Relaxed crystal structures

Ag2HgSnTe2S2 (P1), no spin, relaxed in r2SCAN+rVV10:
{"group": "P1", "cell": {"a": 8.673, "b": 7.3, "c": 6.023, "alpha": 113.89, "beta": 133.11, "gamma": 53.55}, "sites": [["Ag", "1a", 0, 0, 0], ["Ag", "1a", 0.151, 0.6506, 0.5988], ["Hg", "1a", 0.3979, 0.1149, 0.9626], ["Sn", "1a", 0.6719, 0.6092, 0.5455], ["Te", "1a", 0.0621, 0.359, 0.0744], ["Te", "1a", 0.6001, 0.3344, 0.0404], ["S", "1a", 0.3136, 0.8282, 0.5267], ["S", "1a", 0.7475, 0.8588, 0.4959]]}
